Relaxed point defects in InGa2O4F (R-3m)

Each is one defect in a periodic cell, named by the atoms that it adds and removes. Nearby atoms may have rearranged, and its site needn't be the most stable one. Unless it was free, the lattice is the bulk crystal's, which may come from another functional.

One F vacancy (F8Ga18In9O36, charge +1), loosely relaxed in r2SCAN+rVV10:
71
Lattice="-4.9084 -8.5016 0 -9.8168 0 0 -3.2723 1.8892 -9.922" pbc="T T T"
In -13.088 -3.78 -9.921
In -8.174 -0.95 -9.903
In -6.557 -3.788 -9.766
In -4.907 -0.931 -9.767
O -11.428 -4.742 -8.96
O -9.83 -1.957 -8.862
O -11.462 0.947 -8.863
O -8.13 0.984 -8.862
O -14.667 -4.732 -8.804
O -8.264 -4.718 -8.836
O -13.054 -1.937 -8.804
O -6.571 -1.876 -8.822
O -4.957 1.008 -8.835
Ga -11.448 -4.732 -7.113
O -6.551 -3.785 -6.955
O -4.911 -0.944 -6.952
O -14.729 -6.623 -6.868
O -8.184 -6.615 -6.865
Ga -14.719 -4.738 -6.852
Ga -8.204 -4.732 -6.886
Ga -13.077 -1.893 -6.852
Ga -9.827 -1.899 -6.885
Ga -6.559 -1.886 -6.872
O -11.448 -0.942 -6.862
O -8.196 -0.941 -6.919
Ga -11.458 0.944 -6.885
Ga -8.182 0.95 -6.885
Ga -4.916 0.96 -6.887
O -11.458 -6.546 -6.707
O -13.027 -3.818 -6.717
O -9.884 -3.815 -6.707
F -8.041 -4.719 -4.971
F -5.045 -4.721 -4.954
F -6.531 -1.904 -4.976
F -9.757 -1.806 -4.962
F -3.347 -1.77 -4.954
F -4.839 0.821 -4.971
F -8.234 0.857 -4.963
F -6.567 -7.544 -4.949
O -13.023 -5.635 -3.219
O -9.876 -5.632 -3.211
O -11.447 -2.904 -3.22
Ga -9.828 -7.557 -3.074
Ga -6.529 -7.563 -3.054
Ga -8.185 -4.711 -3.073
O -8.176 -2.825 -3.051
O -4.905 -2.833 -3.059
O -6.548 -0.006 -3.058
Ga -13.078 -7.552 -3.04
O -6.537 -5.664 -2.972
Ga -4.884 -4.717 -3.038
Ga -9.815 -1.897 -3.041
Ga -6.539 -1.891 -3.04
Ga -3.265 -1.909 -3.038
O -9.802 -0.005 -3.01
O -3.269 -0.004 -2.972
Ga -11.456 -4.719 -2.814
O -6.516 -7.575 -1.102
O -13.077 -7.493 -1.062
O -9.85 -7.51 -1.121
O -8.238 -4.721 -1.121
O -4.824 -4.732 -1.089
O -3.223 -1.959 -1.09
O -9.868 -1.932 -1.064
O -6.532 -1.896 -1.061
O -11.474 -4.711 -0.967
In -6.53 -5.66 -0.158
In -3.274 -0.02 -0.159
In -11.448 -8.497 -0.001
In -8.184 -2.842 -0.004
In -9.821 0 -0.018

One O vacancy (F9Ga18In9O35, charge +2), loosely relaxed in r2SCAN+rVV10:
71
Lattice="-4.9084 -8.5016 0 -9.8168 0 0 -3.2723 1.8892 -9.922" pbc="T T T"
In -6.563 -3.776 -9.904
In -8.182 -0.946 -9.873
In -4.922 -0.932 -9.904
In -13.084 1.885 -9.907
O -14.74 -4.733 -8.863
O -8.21 -4.711 -8.863
O -13.09 -1.873 -8.863
O -9.838 -1.906 -8.865
O -11.447 0.941 -8.855
O -8.179 0.968 -8.866
O -4.935 0.96 -8.863
O -6.542 -1.893 -8.815
O -12.996 -3.835 -7.09
O -11.466 -6.495 -7.049
O -9.927 -3.831 -7.044
O -8.194 -6.609 -6.887
Ga -14.735 -4.738 -6.919
Ga -8.208 -4.729 -6.893
Ga -13.085 -1.877 -6.92
Ga -9.84 -1.889 -6.906
Ga -6.563 -1.883 -6.854
O -8.21 -0.931 -6.907
Ga -11.46 0.946 -6.9
Ga -8.195 0.96 -6.908
Ga -4.92 0.965 -6.895
O -14.733 -6.615 -6.84
O -6.562 -3.79 -6.83
O -11.457 -0.94 -6.841
O -4.911 -0.93 -6.829
Ga -11.471 -4.715 -6.566
F -12.918 -7.53 -4.989
F -6.594 -7.524 -4.968
F -9.941 -7.427 -4.974
F -14.536 -4.653 -5.023
F -8.35 -4.681 -4.973
F -13.054 -2.085 -5.022
F -9.754 -2.058 -4.989
F -6.665 -1.822 -4.934
F -11.307 -4.822 -4.798
Ga -6.548 -7.553 -3.06
O -13.084 -5.666 -3.053
O -6.532 -5.647 -3.072
Ga -4.885 -4.7 -3.083
O -11.45 -2.836 -3.057
O -4.924 -2.822 -3.117
Ga -3.279 -1.917 -3.083
O -9.819 0.003 -3.104
O -3.283 -0.017 -3.074
Ga -13.08 -7.55 -3.048
Ga -9.804 -7.543 -3.042
Ga -8.183 -4.737 -3.041
Ga -9.816 -1.898 -3.048
Ga -6.543 -1.887 -3.017
O -6.514 0.018 -2.95
O -9.807 -5.669 -2.916
Ga -11.461 -4.715 -2.914
O -8.178 -2.864 -2.949
O -13.118 -7.545 -1.075
O -4.863 -4.678 -1.109
O -3.288 -1.952 -1.109
O -9.842 -1.872 -1.074
O -6.521 -1.903 -1.063
O -9.728 -7.509 -0.973
O -6.608 -7.522 -1.027
O -8.179 -4.825 -0.972
O -11.502 -4.695 -1.026
In -6.438 -5.603 -0.091
In -3.276 -0.126 -0.091
In -9.911 -5.615 -0.022
In -8.183 -2.823 -0.042
In -6.556 -0.004 -0.044

One O vacancy (F9Ga18In9O35, charge +1, atomic moments summing to 0.6 μB), loosely relaxed in r2SCAN+rVV10:
71
Lattice="-4.9084 -8.5016 0 -9.8168 0 0 -3.2723 1.8892 -9.922" pbc="T T T"
In -9.807 -3.769 -9.918
In -8.182 -0.945 -9.918
In -13.084 1.885 -9.907
In -6.548 1.874 -9.916
In -13.087 -3.781 -9.848
O -8.184 -4.717 -8.856
O -9.828 -1.881 -8.853
O -11.445 0.939 -8.853
O -8.196 0.948 -8.854
O -4.914 0.94 -8.855
O -14.752 -4.745 -8.85
O -13.086 -1.855 -8.847
O -6.545 -1.889 -8.835
O -13.022 -3.819 -7.053
O -11.461 -6.515 -7.041
O -9.907 -3.824 -7.034
O -8.19 -6.61 -6.891
Ga -14.739 -4.738 -6.901
Ga -8.193 -4.73 -6.9
Ga -13.084 -1.874 -6.901
Ga -9.835 -1.884 -6.905
Ga -6.555 -1.885 -6.871
O -8.199 -0.936 -6.856
Ga -11.458 0.947 -6.904
Ga -8.196 0.955 -6.906
Ga -4.911 0.954 -6.9
O -14.732 -6.616 -6.834
O -6.554 -3.784 -6.827
O -11.454 -0.938 -6.835
O -4.91 -0.938 -6.822
Ga -11.467 -4.718 -6.62
F -12.934 -7.467 -4.989
F -6.598 -7.52 -4.984
F -9.944 -7.439 -4.993
F -14.553 -4.67 -4.993
F -8.34 -4.673 -4.992
F -13.044 -2.063 -4.992
F -9.816 -2.073 -4.989
F -6.601 -1.864 -4.943
F -11.44 -4.741 -4.826
O -9.811 -0.003 -3.153
Ga -13.081 -7.555 -3.05
Ga -6.546 -7.555 -3.068
O -6.541 -5.651 -3.114
O -4.908 -2.832 -3.064
O -3.283 -0.009 -3.119
Ga -9.811 -7.55 -3.046
O -13.082 -5.663 -2.998
O -9.807 -5.672 -3.011
Ga -8.184 -4.729 -3.046
Ga -4.899 -4.716 -3.046
O -11.452 -2.841 -3.001
O -8.176 -2.848 -3.008
Ga -9.814 -1.896 -3.05
Ga -6.54 -1.892 -3.026
Ga -3.273 -1.899 -3.046
O -6.529 0.004 -3.009
Ga -11.44 -4.728 -2.912
O -13.114 -7.567 -1.085
O -6.557 -7.552 -1.08
O -4.924 -4.72 -1.077
O -9.82 -1.865 -1.085
O -6.535 -1.896 -1.076
O -3.282 -1.877 -1.077
O -9.784 -7.54 -1.04
O -8.181 -4.761 -1.039
O -11.431 -4.736 -1.009
In -3.283 -5.669 -0.015
In -8.182 -2.826 -0.038
In -1.641 -2.825 -0.017
In -6.554 -0.005 -0.041

One Ga vacancy (F9Ga17In9O36, charge -3), loosely relaxed in r2SCAN+rVV10:
71
Lattice="-4.9084 -8.5016 0 -9.8168 0 0 -3.2723 1.8892 -9.922" pbc="T T T"
In -13.093 -3.778 -9.754
In -9.813 -3.783 -9.668
In -11.45 -6.618 -9.647
O -14.816 -4.782 -8.892
O -8.069 -4.793 -8.882
O -11.472 -4.71 -8.922
O -6.547 -1.888 -8.88
O -13.091 -1.786 -8.894
O -9.821 -1.765 -8.877
O -11.451 0.944 -8.862
O -8.305 0.88 -8.877
O -4.788 0.876 -8.882
O -11.452 -6.845 -7.131
O -13.263 -3.682 -7.07
O -9.629 -3.682 -7.107
Ga -14.706 -4.709 -6.887
Ga -8.185 -4.715 -6.871
Ga -13.095 -1.918 -6.888
Ga -9.817 -1.913 -6.9
Ga -6.539 -1.893 -6.922
O -11.461 -0.943 -6.86
Ga -11.455 0.942 -6.895
Ga -8.172 0.945 -6.9
Ga -4.92 0.94 -6.871
O -14.736 -6.612 -6.847
O -8.176 -6.619 -6.842
O -6.54 -3.782 -6.833
O -8.182 -0.952 -6.801
O -4.904 -0.951 -6.831
F -13.066 -7.473 -4.951
F -6.493 -1.913 -4.952
F -9.849 -7.526 -4.927
F -14.679 -4.717 -4.914
F -11.515 -4.697 -4.879
F -8.202 -4.729 -4.925
F -13.062 -1.93 -4.914
F -9.899 -1.941 -4.95
F -11.44 0.933 -4.944
Ga -13.087 -7.557 -3.058
O -6.547 -5.673 -3.085
Ga -11.446 -4.726 -3.092
O -8.177 -2.835 -3.1
Ga -9.813 -1.889 -3.058
Ga -6.544 -1.889 -3.058
O -9.815 0.002 -3.102
O -6.54 0 -3.085
O -3.271 0.012 -3.091
Ga -6.548 -7.554 -2.976
Ga -9.809 -7.548 -2.978
O -9.795 -5.676 -3.021
Ga -8.179 -4.731 -2.979
Ga -4.923 -4.735 -3.007
O -4.896 -2.837 -3.003
Ga -3.268 -1.863 -3.006
O -13.115 -5.674 -2.946
O -11.46 -2.806 -2.941
O -13.089 -7.599 -1.131
O -9.816 -7.586 -1.051
O -6.539 -7.563 -1.053
O -11.42 -4.745 -1.082
O -8.154 -4.705 -1.054
O -9.774 -1.87 -1.132
O -6.565 -1.882 -1.134
O -4.965 -4.742 -1.045
O -3.287 -1.825 -1.043
In -13.086 -5.675 -0.079
In -11.445 -2.833 -0.088
In -4.914 -2.832 -0.062
In -8.182 -2.825 -0.033
In -9.809 -0.006 -0.044
In -6.556 -0.006 -0.046

One Ga vacancy (F9Ga17In9O36, charge -2, atomic moments summing to 0.8 μB), loosely relaxed in r2SCAN+rVV10:
71
Lattice="-4.9084 -8.5016 0 -9.8168 0 0 -3.2723 1.8892 -9.922" pbc="T T T"
In -14.745 -6.609 -9.903
In -6.559 -3.773 -9.918
In -11.467 -0.932 -9.89
In -11.474 -6.596 -9.558
In -9.843 -3.775 -9.562
O -8.085 -4.84 -8.868
O -14.708 -4.695 -8.895
O -11.662 -4.604 -8.892
O -13.11 -1.927 -8.894
O -6.576 -1.872 -8.859
O -9.798 -1.736 -8.865
O -8.313 0.848 -8.866
O -4.761 0.916 -8.87
O -11.489 0.966 -8.854
O -11.453 -6.854 -7.156
O -9.615 -3.67 -7.149
O -14.728 -6.609 -6.889
Ga -14.694 -4.733 -6.938
Ga -8.18 -4.729 -6.871
O -13.067 -3.796 -6.871
O -6.516 -3.794 -6.874
Ga -13.068 -1.918 -6.936
Ga -9.791 -1.897 -6.885
Ga -6.535 -1.895 -6.897
O -4.88 -0.964 -6.871
O -11.46 -0.95 -6.899
Ga -11.457 0.944 -6.883
Ga -8.169 0.917 -6.889
Ga -4.906 0.944 -6.873
O -8.164 -6.625 -6.765
O -8.157 -0.965 -6.751
F -4.853 -4.621 -4.965
F -13.142 -1.998 -4.963
F -13.163 -7.516 -4.949
F -9.898 -7.476 -4.932
F -11.3 -4.805 -4.887
F -8.28 -4.7 -4.931
F -6.402 -1.966 -4.941
F -9.902 -1.843 -4.947
F -11.328 0.864 -4.939
O -3.27 0.004 -3.152
O -6.545 -5.67 -3.149
Ga -11.462 -4.717 -3.113
O -8.189 -2.814 -3.129
O -6.563 0.002 -3.119
Ga -9.819 -7.582 -3.008
Ga -13.094 -7.543 -3.047
Ga -6.576 -7.538 -2.956
O -13.122 -5.665 -3.043
Ga -8.159 -4.704 -3.006
Ga -4.923 -4.737 -3.011
O -11.469 -2.805 -3.032
Ga -9.828 -1.89 -3.045
Ga -6.56 -1.878 -3.04
Ga -3.266 -1.867 -3.01
O -9.837 0.013 -2.952
O -9.778 -5.688 -2.862
O -4.902 -2.835 -2.928
O -9.812 -7.679 -1.076
O -13.05 -7.546 -1.108
O -11.512 -4.692 -1.117
O -8.076 -4.664 -1.075
O -9.801 -1.93 -1.105
O -6.611 -1.855 -1.12
O -6.635 -7.506 -0.997
O -4.969 -4.785 -1.037
O -3.252 -1.804 -1.037
In -9.819 -5.669 -0.244
In -4.92 -2.829 -0.15
In -9.826 0.004 -0.139
In -1.649 -2.826 -0.002

One In vacancy (F9Ga18In8O36, charge -3), loosely relaxed in r2SCAN+rVV10:
71
Lattice="-4.9084 -8.5016 0 -9.8168 0 0 -3.2723 1.8892 -9.922" pbc="T T T"
In -9.779 -3.848 -9.917
In -8.183 -0.943 -9.877
O -9.843 -1.903 -8.851
O -6.518 -1.906 -8.857
O -8.181 0.973 -8.852
O -14.697 -4.706 -8.827
O -11.481 -4.709 -8.828
O -8.178 -4.544 -8.779
O -13.088 -1.923 -8.828
O -11.279 0.842 -8.766
O -5.056 0.859 -8.785
Ga -14.719 -4.719 -6.891
Ga -11.458 -4.723 -6.884
Ga -8.188 -4.731 -6.928
Ga -13.092 -1.9 -6.894
Ga -9.83 -1.896 -6.902
Ga -6.536 -1.897 -6.919
O -8.184 -0.944 -6.923
Ga -11.453 0.942 -6.918
Ga -8.184 0.955 -6.901
Ga -4.909 0.95 -6.931
O -14.709 -6.592 -6.79
O -11.474 -6.595 -6.824
O -8.18 -6.616 -6.83
O -13.081 -3.785 -6.83
O -9.846 -3.773 -6.824
O -6.529 -3.78 -6.798
O -11.465 -0.974 -6.787
O -4.902 -0.96 -6.808
F -9.844 -7.495 -4.969
F -14.686 -4.67 -4.961
F -8.256 -4.734 -4.966
F -9.738 -1.881 -4.96
F -6.59 -1.856 -4.987
F -3.311 -1.944 -4.965
F -11.453 0.944 -4.964
F -8.15 0.884 -4.957
F -11.402 -4.758 -4.937
O -13.092 -5.652 -3.118
O -6.529 -5.64 -3.14
O -11.466 -2.832 -3.128
O -8.149 -2.84 -3.103
O -4.914 -2.83 -3.094
O -9.815 0.002 -3.098
O -6.52 -0.018 -3.102
O -3.285 -0.022 -3.137
Ga -13.086 -7.563 -2.994
Ga -9.81 -7.569 -3.025
Ga -6.541 -7.555 -3.009
O -9.81 -5.669 -3
Ga -11.458 -4.715 -3.007
Ga -8.164 -4.718 -3.023
Ga -4.903 -4.714 -3.032
Ga -9.807 -1.884 -2.997
Ga -6.536 -1.89 -3.042
Ga -3.276 -1.895 -3.036
O -6.717 -7.455 -1.161
O -9.814 -7.586 -1.074
O -12.939 -7.473 -1.141
O -11.477 -4.706 -1.068
O -8.15 -4.71 -1.075
O -4.907 -4.691 -1.096
O -9.816 -2.069 -1.146
O -6.515 -1.904 -1.097
O -3.297 -1.906 -1.099
In -9.811 -5.67 -0.05
In -8.1 -8.499 0.001
In -13.128 -5.739 -0.004
In -11.409 -2.764 -0.001
In -8.218 -2.767 -0.008
In -6.622 -0.001 -0.004

One In vacancy (F9Ga18In8O36, charge -2, atomic moments summing to 0.8 μB), loosely relaxed in r2SCAN+rVV10:
71
Lattice="-4.9084 -8.5016 0 -9.8168 0 0 -3.2723 1.8892 -9.922" pbc="T T T"
In -11.393 -6.611 -9.92
In -9.786 -3.832 -9.913
In -8.183 -0.945 -9.891
O -9.84 -1.896 -8.853
O -6.522 -1.903 -8.856
O -8.183 0.966 -8.853
O -14.705 -4.712 -8.835
O -11.474 -4.715 -8.835
O -8.177 -4.574 -8.79
O -13.087 -1.912 -8.836
O -11.309 0.862 -8.781
O -5.036 0.872 -8.793
Ga -14.722 -4.719 -6.891
Ga -11.459 -4.723 -6.886
Ga -8.188 -4.73 -6.913
Ga -13.092 -1.897 -6.893
Ga -9.827 -1.893 -6.899
Ga -6.54 -1.895 -6.908
O -8.183 -0.945 -6.922
Ga -11.457 0.944 -6.904
Ga -4.907 0.949 -6.912
Ga -8.184 0.95 -6.898
O -14.715 -6.599 -6.81
O -11.47 -6.602 -6.84
O -8.18 -6.616 -6.841
O -13.084 -3.783 -6.843
O -9.84 -3.773 -6.84
O -6.536 -3.78 -6.811
O -11.462 -0.965 -6.805
O -4.905 -0.956 -6.822
F -9.839 -7.499 -4.964
F -14.692 -4.681 -4.962
F -8.253 -4.737 -4.964
F -9.741 -1.877 -4.962
F -6.587 -1.856 -4.979
F -3.305 -1.932 -4.964
F -11.452 0.944 -4.963
F -8.155 0.886 -4.961
F -11.406 -4.759 -4.946
O -13.089 -5.657 -3.104
O -6.533 -5.649 -3.121
O -11.459 -2.834 -3.115
O -8.155 -2.84 -3.086
O -4.911 -2.831 -3.082
O -9.814 0.003 -3.086
O -6.524 -0.012 -3.086
O -3.28 -0.015 -3.115
Ga -13.087 -7.563 -3.013
Ga -9.811 -7.564 -3.027
Ga -6.537 -7.557 -3.022
O -9.81 -5.669 -3.003
Ga -11.454 -4.719 -3.018
Ga -8.168 -4.72 -3.026
Ga -4.903 -4.717 -3.033
Ga -9.807 -1.883 -3.013
Ga -6.536 -1.891 -3.04
Ga -3.273 -1.895 -3.035
O -9.811 -7.58 -1.072
O -12.958 -7.485 -1.133
O -6.685 -7.475 -1.145
O -11.472 -4.71 -1.07
O -8.154 -4.717 -1.073
O -4.908 -4.702 -1.091
O -9.818 -2.036 -1.135
O -6.521 -1.899 -1.091
O -3.289 -1.901 -1.091
In -13.12 -5.722 -0.003
In -9.811 -5.668 -0.037
In -11.419 -2.78 -0.002
In -8.208 -2.781 -0.013
In -6.602 -0.002 -0.007

One interstitial F atom (F10Ga18In9O36, charge +1), loosely relaxed in r2SCAN+rVV10:
73
Lattice="-4.9084 -8.5016 0 -9.8168 0 0 -3.2723 1.8892 -9.922" pbc="T T T"
In -6.564 -3.79 -9.865
In -11.447 -0.933 -9.911
In -8.185 -0.941 -9.916
In -4.91 -0.923 -9.873
O -11.459 -4.719 -8.904
O -13.086 -1.883 -8.85
O -14.732 -4.736 -8.842
O -8.22 -4.732 -8.843
O -9.824 -1.91 -8.848
O -6.55 -1.887 -8.845
O -11.458 0.951 -8.844
O -8.173 0.957 -8.847
O -4.92 0.979 -8.844
Ga -11.445 -4.735 -7.037
O -13.231 -3.708 -7.038
O -14.74 -6.615 -6.855
O -8.189 -6.611 -6.861
Ga -14.832 -4.745 -6.882
Ga -8.22 -4.729 -6.878
O -6.607 -3.767 -6.896
Ga -9.832 -1.89 -6.882
Ga -6.568 -1.877 -6.89
Ga -13.128 -1.801 -6.89
O -11.466 -0.938 -6.873
O -8.202 -0.939 -6.884
O -4.949 -0.904 -6.901
Ga -11.463 0.947 -6.873
Ga -8.19 0.951 -6.882
Ga -4.922 0.973 -6.875
O -11.463 -6.586 -6.832
O -9.851 -3.788 -6.827
F -12.206 -4.278 -5.388
F -4.976 -4.684 -4.983
F -9.819 -1.852 -4.961
F -6.519 -1.884 -4.976
F -3.335 -1.849 -4.988
F -8.186 0.912 -4.96
F -8.117 -4.765 -4.939
F -4.846 0.905 -4.935
F -1.65 0.936 -4.946
F -10.715 -5.164 -4.546
O -13.056 -5.658 -3.095
O -11.441 -2.863 -3.091
O -8.165 -2.83 -3.068
O -4.899 -2.836 -3.057
O -6.532 -0.005 -3.05
Ga -13.074 -7.555 -3.039
Ga -9.777 -7.643 -3.032
Ga -6.522 -7.568 -3.031
O -6.486 -5.679 -3.025
Ga -8.078 -4.701 -3.039
Ga -4.871 -4.717 -3.043
Ga -9.807 -1.895 -3.039
Ga -6.533 -1.89 -3.047
Ga -3.257 -1.919 -3.047
O -9.795 -0.006 -3.03
O -3.232 -0.041 -3.022
O -9.678 -5.738 -2.88
Ga -11.458 -4.717 -2.887
O -9.819 -7.572 -1.07
O -6.54 -7.559 -1.076
O -13.078 -7.536 -1.072
O -8.17 -4.708 -1.077
O -4.868 -4.716 -1.078
O -9.824 -1.906 -1.073
O -6.541 -1.896 -1.077
O -3.257 -1.925 -1.079
O -11.449 -4.729 -1.018
In -6.523 -5.66 -0.052
In -9.816 -5.67 -0.003
In -9.811 -0.004 -0.008
In -6.551 -0.012 -0.002
In -3.269 -0.025 -0.045

One interstitial F atom (F10Ga18In9O36, charge -1), loosely relaxed in r2SCAN+rVV10:
73
Lattice="-4.9084 -8.5016 0 -9.8168 0 0 -3.2723 1.8892 -9.922" pbc="T T T"
In -14.719 -6.602 -9.915
In -6.542 -3.782 -9.896
In -11.458 -0.955 -9.921
In -4.904 -0.945 -9.892
In -13.078 -3.783 -9.756
In -8.167 -0.953 -9.802
O -11.354 -4.783 -8.888
O -8.24 -4.728 -8.904
O -9.839 -1.939 -8.864
O -11.449 0.939 -8.872
O -8.147 0.987 -8.863
O -4.936 0.997 -8.902
O -14.756 -4.733 -8.82
O -13.095 -1.858 -8.82
O -6.507 -1.913 -8.826
O -12.983 -3.843 -7.061
O -6.661 -3.841 -6.969
O -8.179 -0.949 -6.984
O -4.917 -0.821 -6.97
O -14.728 -6.613 -6.919
O -8.181 -6.617 -6.901
Ga -11.408 -4.753 -6.904
Ga -8.229 -4.747 -6.924
Ga -9.824 -1.891 -6.895
O -11.456 -0.949 -6.914
Ga -11.445 0.935 -6.911
Ga -8.186 0.947 -6.895
Ga -4.916 0.99 -6.924
O -11.454 -6.616 -6.794
Ga -14.739 -4.653 -6.814
O -9.819 -3.782 -6.799
Ga -13.159 -1.919 -6.814
Ga -6.476 -1.935 -6.812
F -4.887 -2.852 -5.86
F -6.582 -7.538 -4.969
F -8.103 -4.745 -4.951
F -9.783 -1.856 -4.962
F -8.206 0.898 -4.963
F -4.843 0.892 -4.95
F -14.732 -5.09 -4.92
F -11.565 -4.66 -4.943
F -12.788 -1.696 -4.92
F -6.85 -1.707 -4.932
O -4.905 -2.833 -3.193
Ga -6.535 -7.56 -3.066
O -9.822 -5.66 -3.137
O -9.806 -0.003 -3.07
Ga -13.08 -7.56 -3.035
Ga -9.818 -7.537 -3.029
O -13.07 -5.676 -3.012
O -6.549 -5.66 -2.973
Ga -11.443 -4.726 -2.997
Ga -8.193 -4.727 -3.03
Ga -4.893 -4.724 -3.035
O -11.434 -2.841 -3.015
O -8.176 -2.844 -3.013
Ga -9.808 -1.891 -3.035
Ga -6.54 -1.887 -3.029
Ga -3.261 -1.897 -3.034
O -6.53 0.008 -3.018
O -3.28 0.006 -2.969
O -13.087 -7.562 -1.074
O -6.51 -7.575 -1.132
O -9.834 -7.499 -1.065
O -8.236 -4.737 -1.067
O -4.879 -4.671 -1.084
O -9.813 -1.888 -1.074
O -6.504 -1.909 -1.066
O -3.301 -1.94 -1.083
O -11.417 -4.741 -1.043
In -6.542 -5.673 -0.112
In -3.267 0 -0.115
In -9.815 -0.002 -0.011

One interstitial O atom (F9Ga18In9O37, charge -2), loosely relaxed in r2SCAN+rVV10:
73
Lattice="-4.9084 -8.5016 0 -9.8168 0 0 -3.2723 1.8892 -9.922" pbc="T T T"
In -6.544 -3.78 -9.904
In -14.726 -6.609 -9.789
In -13.092 -3.78 -9.782
O -11.424 -4.793 -8.884
O -8.182 -4.721 -8.864
O -9.852 -1.874 -8.873
O -6.543 -1.892 -8.863
O -13.058 -1.833 -8.855
O -11.484 0.887 -8.853
O -8.11 0.957 -8.882
O -4.943 0.958 -8.923
O -14.771 -4.702 -8.767
O -14.703 -6.63 -6.978
O -13.066 -3.795 -6.99
Ga -4.911 0.94 -6.976
O -8.201 -6.609 -6.939
Ga -11.443 -4.756 -6.925
Ga -14.728 -4.725 -6.858
Ga -8.188 -4.727 -6.911
O -9.83 -3.795 -6.935
Ga -13.093 -1.884 -6.907
Ga -9.816 -1.893 -6.912
Ga -6.547 -1.886 -6.91
O -8.176 -0.931 -6.944
O -4.923 -0.937 -6.932
Ga -11.463 0.942 -6.905
Ga -8.151 0.947 -6.923
O -11.431 -6.628 -6.824
O -6.556 -3.776 -6.843
O -11.45 -0.948 -6.757
F -6.521 -7.134 -5.061
F -3.609 -2.134 -5.062
F -13.128 -7.527 -5.009
F -14.65 -4.762 -4.975
F -11.516 -4.696 -5.009
F -8.182 -4.696 -4.988
F -9.472 -2.088 -5.046
F -6.575 -1.899 -4.988
F -4.798 0.878 -5.005
O -11.492 -0.92 -3.894
Ga -6.532 -7.703 -3.163
Ga -9.974 -1.794 -3.18
Ga -3.138 -1.823 -3.164
O -9.81 -5.665 -3.137
O -6.541 -0.003 -3.129
Ga -13.005 -7.518 -3
Ga -9.897 -7.507 -3.025
O -13.09 -5.665 -3.03
O -6.541 -5.673 -3.029
Ga -11.443 -4.812 -3.002
Ga -8.167 -4.718 -3.044
Ga -4.923 -4.709 -3.021
O -8.191 -2.825 -2.97
O -4.9 -2.826 -3.034
Ga -6.54 -1.9 -3.044
O -11.441 -3.054 -2.903
O -9.619 0.106 -2.915
O -3.469 0.117 -2.759
O -6.5 -7.54 -1.12
O -8.217 -4.768 -1.072
O -4.908 -4.72 -1.061
O -9.846 -1.868 -1.12
O -3.27 -1.936 -1.12
O -6.522 -1.838 -1.071
O -12.999 -7.537 -0.999
O -9.974 -7.464 -1.009
O -11.423 -4.818 -1.001
In -3.299 0.015 -0.26
In -11.451 -2.841 -0.095
In -8.191 -2.828 -0.149
In -9.812 0.001 -0.081
In -6.552 -5.679 -0.03
In -4.903 -2.822 -0.019

One interstitial O atom (F9Ga18In9O37, charge -1, atomic moments summing to 0.9 μB), loosely relaxed in r2SCAN+rVV10:
73
Lattice="-4.9084 -8.5016 0 -9.8168 0 0 -3.2723 1.8892 -9.922" pbc="T T T"
In -14.717 -6.617 -9.816
In -13.082 -3.783 -9.807
O -11.41 -4.796 -8.89
O -8.171 -4.704 -8.86
O -9.86 -1.87 -8.869
O -6.55 -1.909 -8.859
O -13.052 -1.84 -8.85
O -11.473 0.888 -8.851
O -8.101 0.945 -8.888
O -4.935 0.953 -8.907
O -14.76 -4.708 -8.81
O -14.688 -6.633 -6.992
O -13.057 -3.806 -7.006
Ga -4.898 0.931 -6.954
O -8.194 -6.602 -6.938
Ga -11.431 -4.761 -6.922
Ga -14.71 -4.736 -6.872
Ga -8.177 -4.717 -6.905
O -9.823 -3.78 -6.903
Ga -13.097 -1.896 -6.897
Ga -9.835 -1.884 -6.917
Ga -6.551 -1.904 -6.905
O -8.187 -0.946 -6.911
O -4.927 -0.949 -6.926
Ga -8.14 0.938 -6.92
Ga -11.453 0.953 -6.896
O -11.413 -6.639 -6.835
O -6.532 -3.792 -6.839
O -11.472 -0.936 -6.74
F -6.473 -7.102 -5.051
F -3.605 -2.196 -5.05
F -13.087 -7.481 -5.008
F -14.625 -4.779 -4.97
F -11.534 -4.751 -5.008
F -8.18 -4.67 -4.978
F -9.676 -1.971 -4.992
F -6.603 -1.916 -4.978
F -4.734 0.843 -4.987
O -11.718 -0.788 -3.913
Ga -6.477 -7.586 -3.13
Ga -9.877 -7.517 -3.05
O -9.806 -5.672 -3.144
Ga -3.21 -1.929 -3.127
Ga -9.945 -1.809 -3.095
O -6.53 -0.002 -3.137
Ga -13.012 -7.533 -3.023
O -13.083 -5.668 -3.001
O -6.545 -5.645 -3.023
Ga -11.433 -4.797 -3.025
Ga -8.183 -4.703 -3.046
Ga -4.913 -4.716 -3.032
O -11.427 -3.007 -3.027
O -8.212 -2.812 -2.976
O -4.925 -2.838 -3.031
Ga -6.559 -1.893 -3.045
O -9.651 0.072 -3.039
O -3.418 0.085 -2.749
O -6.47 -7.541 -1.127
O -8.214 -4.758 -1.079
O -4.909 -4.719 -1.068
O -3.253 -1.963 -1.124
O -9.869 -1.853 -1.111
O -6.527 -1.846 -1.078
O -13.025 -7.57 -1.034
O -9.919 -7.495 -1.046
O -11.408 -4.776 -1.035
In -3.266 -0.004 -0.217
In -8.196 -2.825 -0.137
In -14.714 -8.496 -0.009
In -13.079 -5.674 -0.03
In -6.546 -5.671 -0.026
In -11.45 -2.848 -0.023
In -4.906 -2.834 -0.013
